Relaxed surfaces of W3Mn3C (Fd-3m)

Miller indices refer to the conventional cell with roughly a = 11.3 Å. A slab's termination, or an adsorbate's site, needn't be the most stable one. Unless it was free, the lattice is the bulk crystal's, which may come from another functional.

A (111) slab (8 C, 24 Mn and 24 W atoms, net moment 23.2 μB), relaxed in r2SCAN with the first 21 atoms held:
56
Lattice="7.965 0 0 -3.9825 6.8979 0 0 0 26.2683" pbc="T T F"
W 4.462 0.277 11.553
W 7.485 0.277 11.553
W 5.974 2.895 11.553
C 0 2.299 11.974
C 3.983 2.299 11.974
Mn -1.991 5.748 11.974
C 1.991 5.748 11.974
W 1.991 1.704 12.395
W 0.48 4.322 12.395
W 3.503 4.322 12.395
Mn -1.991 4.223 13.873
Mn -3.312 6.511 13.873
Mn -0.671 6.511 13.873
W -0.48 2.022 14.021
W 4.462 2.022 14.021
W 1.991 6.302 14.021
Mn 1.991 3.449 14.421
Mn 1.991 1.15 15.225
C 5.974 1.15 15.225
Mn 0 4.599 15.225
Mn 3.983 4.599 15.225
Mn -0.602 1.952 7.167
Mn 4.584 1.952 7.167
Mn 1.991 6.443 7.167
Mn -1.991 5.748 7.671
W 1.991 1.692 7.757
W 0.47 4.327 7.757
W 3.513 4.327 7.757
Mn 4.009 0.015 8.711
Mn 7.938 0.015 8.711
Mn 5.974 3.418 8.711
C 1.991 3.449 8.752
Mn 5.974 1.15 9.467
W 0.46 2.565 9.929
W 3.523 2.565 9.929
W 1.991 5.217 9.929
Mn 1.991 0.352 10.056
Mn -0.69 4.997 10.056
Mn 4.673 4.997 10.056
Mn -1.991 5.748 16.02
W 4.47 0.281 16.401
W 7.478 0.281 16.401
W 5.974 2.886 16.401
Mn 0.736 2.724 16.584
Mn 3.247 2.724 16.584
Mn 1.991 4.899 16.584
W 1.991 0.527 17.984
W -0.539 4.91 17.984
W 4.522 4.91 17.984
W -0.594 1.956 18.569
W 4.577 1.956 18.569
W 1.991 6.434 18.569
Mn 1.991 3.449 18.721
C -1.991 3.541 18.659
C -3.903 6.852 18.659
C -0.08 6.852 18.659

A (110) slab (12 C, 36 Mn and 36 W atoms, net moment 32 μB), relaxed in r2SCAN with the first 28 atoms held:
84
Lattice="7.965 0 0 0 11.2643 0 0 0 25.3671" pbc="T T F"
Mn 1.991 5.158 11.353
Mn 5.974 6.106 11.353
W 4.462 1.408 11.543
W 7.485 1.408 11.543
W 0.48 9.856 11.543
W 3.503 9.856 11.543
Mn 1.991 2.816 12.023
C 5.974 2.816 12.023
C 1.991 8.448 12.023
Mn 5.974 8.448 12.023
W 4.462 4.224 12.503
W 7.485 4.224 12.503
W 0.48 7.04 12.503
W 3.503 7.04 12.503
Mn 1.991 0.474 12.694
Mn 5.974 10.79 12.694
Mn 0 0 14.015
Mn 3.983 0 14.015
W 5.974 2.087 14.015
Mn 0.671 2.342 14.015
Mn 3.312 2.342 14.015
W 1.991 4.903 14.015
C 0 5.632 14.015
C 3.983 5.632 14.015
W 5.974 6.361 14.015
Mn 4.653 8.923 14.015
Mn 7.294 8.923 14.015
W 1.991 9.178 14.015
Mn 1.991 0.33 7.292
Mn 5.974 10.935 7.292
C 5.974 2.754 7.816
C 1.991 8.51 7.816
Mn 1.991 2.691 7.892
W 4.471 4.198 7.922
W 7.476 4.198 7.922
W 0.489 7.066 7.922
W 3.494 7.066 7.922
Mn 5.974 8.573 7.892
Mn 1.991 5.051 8.515
Mn 5.974 6.214 8.515
W 4.486 1.486 8.612
W 7.462 1.486 8.612
W 0.503 9.778 8.612
W 3.479 9.778 8.612
C 0 0 10.038
C 3.983 0 10.038
W 1.991 0.722 10.035
Mn 0.72 3.279 10.029
Mn 3.263 3.279 10.029
W 5.974 3.618 10.041
W 1.991 7.646 10.041
Mn 4.702 7.985 10.029
Mn 7.245 7.985 10.029
W 5.974 10.542 10.035
Mn 0 5.632 10.111
Mn 3.983 5.632 10.111
Mn 1.991 0.47 15.309
Mn 5.974 10.794 15.309
W 4.435 4.238 15.528
W 7.512 4.238 15.528
W 0.453 7.027 15.528
W 3.53 7.027 15.528
C 5.974 2.806 15.943
C 1.991 8.459 15.943
Mn 1.991 2.829 16.066
Mn 5.974 8.436 16.066
W 4.477 1.399 16.484
W 7.471 1.399 16.484
W 0.495 9.866 16.484
W 3.488 9.866 16.484
Mn 1.991 5.178 16.741
Mn 5.974 6.087 16.741
W 1.991 0.597 17.793
W 5.974 3.66 17.76
W 1.991 7.604 17.76
W 5.974 10.668 17.793
C 0 0 18.011
C 3.983 0 18.011
Mn 0 5.632 18.147
Mn 3.983 5.632 18.147
Mn 0.615 3.124 18.21
Mn 3.368 3.124 18.21
Mn 4.597 8.14 18.21
Mn 7.351 8.14 18.21

A (100) slab (8 C, 24 Mn and 24 W atoms, net moment 23.7 μB), relaxed in r2SCAN with the first 21 atoms held:
56
Lattice="7.965 0 0 0 7.965 0 0 0 25.53" pbc="T T F"
Mn 0.671 3.983 10.66
Mn 3.312 3.983 10.66
W 5.974 3.983 10.915
W 4.462 1.511 11.594
W 7.485 1.511 11.594
W 4.462 6.454 11.594
W 7.485 6.454 11.594
W 1.991 0 12.273
Mn 1.991 2.662 12.528
Mn 1.991 5.303 12.528
C 0 0 13.002
C 3.983 0 13.002
Mn 0 3.983 13.002
Mn 3.983 3.983 13.002
Mn 5.974 2.662 13.476
Mn 5.974 5.303 13.476
W 5.974 0 13.731
W 0.48 1.511 14.41
W 3.503 1.511 14.41
W 0.48 6.454 14.41
W 3.503 6.454 14.41
Mn 4.415 0 7.429
Mn 7.533 0 7.429
C 0.092 3.983 7.592
C 3.891 3.983 7.592
Mn 1.991 1.344 7.664
Mn 1.991 6.621 7.664
W 1.991 3.983 8.431
W 4.375 2.509 8.852
W 7.573 2.509 8.852
W 4.375 5.456 8.852
W 7.573 5.456 8.852
Mn 0.7 0 9.633
Mn 3.282 0 9.633
W 5.974 0 9.563
Mn 1.991 1.965 10.193
C 5.974 2.009 10.165
Mn 1.991 6 10.193
C 5.974 5.956 10.165
W 1.991 3.983 15.045
Mn 4.726 3.983 15.207
Mn 7.222 3.983 15.207
Mn 5.974 1.908 15.785
Mn 5.974 6.057 15.785
C 1.991 2.069 15.941
C 1.991 5.896 15.941
W 1.991 0 16.224
Mn 4.617 0 16.532
Mn 7.33 0 16.532
W 0.318 2.649 17.063
W 3.664 2.649 17.063
W 0.318 5.316 17.063
W 3.664 5.316 17.063
W 5.974 3.983 17.534
Mn 5.974 1.455 18.39
Mn 5.974 6.51 18.39
